Relaxed structures: Pm-3m TiTc(110) on Im-3m W(110)

1 cell of TiTc(110) on 2 of W(110), with [001] along [001]; the film is strained by +2.3% and +2.3% in the plane and −2.4% along its normal. The learned potential PET-MAD placed the film on the substrate, for up to three pairs of terminations. DFT then relaxed up to 6 Å on each side of the interface, with the rest of the substrate held and the rest of the film rigid, and the same atoms of each slab alone.

The interface (6 Tc, 6 Ti and 12 W atoms), relaxed in r2SCAN+rVV10:
24
Lattice="1.8238 2.5792 0 -3.6475 2.5792 0 0 0 38.4" pbc="T T F"
W -1.823 1.292 7.275
W 0.913 1.292 7.275
W 0.001 0.001 9.426
W -0.911 2.58 9.426
W -1.824 1.29 11.654
W 0.912 1.29 11.654
W 0 0 13.89
W -0.912 2.579 13.885
W -1.824 1.29 16.129
W 0.911 1.289 16.11
W -0.912 2.579 18.311
W 0 0 18.397
Tc 0.911 1.289 20.487
Ti 0 3.868 20.611
Tc -0.913 2.579 22.686
Ti 1.823 2.578 22.709
Tc 0.911 1.289 24.821
Ti -0.001 3.868 24.829
Tc -0.912 2.58 26.945
Ti 1.82 2.579 26.942
Ti -1.825 1.293 29.066
Tc 0.911 1.291 29.074
Tc -0.912 2.578 31.139
Ti 1.822 2.578 31.082

The strained slab of Pm-3m TiTc(110) alone (6 Tc and 6 Ti atoms), relaxed in r2SCAN+rVV10:
12
Lattice="1.8238 2.5792 0 -3.6475 2.5792 0 0 0 24" pbc="T T F"
Tc -2.733 3.868 6.687
Ti -1.821 1.289 6.775
Ti -3.645 2.579 8.796
Tc -0.91 2.579 8.798
Tc -2.734 3.868 10.929
Ti -1.822 1.289 10.954
Tc -0.909 2.579 13.06
Ti -1.824 5.157 13.057
Ti -1.822 1.292 15.18
Tc -2.733 3.87 15.188
Ti -1.822 5.156 17.197
Tc -0.909 2.577 17.253
